Relaxed crystal structures

La3Pt4Zn4 (Immm), relaxed in r2SCAN+rVV10:
{"group": "Immm", "cell": {"a": 4.131, "b": 7.443, "c": 14.384}, "sites": [["La", "2a", 0, 0, 0], ["La", "4j", 0.5, 0, 0.3728], ["Pt", "4h", 0, 0.203, 0.5], ["Pt", "4i", 0, 0, 0.2179], ["Zn", "8l", 0, 0.3075, 0.3258]]}

Ho3Pt4Al4 (Immm), relaxed in r2SCAN+rVV10:
{"group": "Immm", "cell": {"a": 4.082, "b": 7.14, "c": 13.96}, "sites": [["Ho", "2a", 0, 0, 0], ["Ho", "4j", 0.5, 0, 0.3811], ["Pt", "4h", 0, 0.2046, 0.5], ["Pt", "4i", 0, 0, 0.2169], ["Al", "8l", 0, 0.3018, 0.3221]]}

La3Pd4Zn4 (Immm), relaxed in r2SCAN+rVV10:
{"group": "Immm", "cell": {"a": 4.182, "b": 7.377, "c": 14.362}, "sites": [["La", "2a", 0, 0, 0], ["La", "4j", 0.5, 0, 0.3701], ["Pd", "4h", 0, 0.1983, 0.5], ["Pd", "4i", 0, 0, 0.2162], ["Zn", "8l", 0, 0.3098, 0.3268]]}

Ca3Mg4Sn4 (Immm), relaxed in r2SCAN+rVV10:
{"group": "Immm", "cell": {"a": 4.708, "b": 7.762, "c": 15.75}, "sites": [["Ca", "2a", 0, 0, 0], ["Ca", "4j", 0.5, 0, 0.3839], ["Mg", "8l", 0, 0.3017, 0.3278], ["Sn", "4h", 0, 0.1903, 0.5], ["Sn", "4i", 0, 0, 0.2189]]}

Th3Pt4Zn4 (Immm), relaxed in r2SCAN+rVV10:
{"group": "Immm", "cell": {"a": 4.044, "b": 7.526, "c": 14.202}, "sites": [["Th", "2a", 0, 0, 0], ["Th", "4j", 0.5, 0, 0.3725], ["Pt", "4h", 0, 0.2019, 0.5], ["Pt", "4i", 0, 0, 0.2181], ["Zn", "8l", 0, 0.3028, 0.3242]]}

Ca3Cd4Sn4 (Immm), relaxed in r2SCAN+rVV10:
{"group": "Immm", "cell": {"a": 4.79, "b": 7.528, "c": 15.967}, "sites": [["Ca", "2a", 0, 0, 0], ["Ca", "4j", 0.5, 0, 0.3802], ["Cd", "8l", 0, 0.3031, 0.3322], ["Sn", "4h", 0, 0.1916, 0.5], ["Sn", "4i", 0, 0, 0.2193]]}

Na3Mg4Sn4 (Immm), relaxed in r2SCAN+rVV10:
{"group": "Immm", "cell": {"a": 4.733, "b": 7.892, "c": 15.669}, "sites": [["Na", "2a", 0, 0, 0], ["Na", "4j", 0.5, 0, 0.3795], ["Mg", "8l", 0, 0.2996, 0.3267], ["Sn", "4h", 0, 0.1779, 0.5], ["Sn", "4i", 0, 0, 0.2144]]}
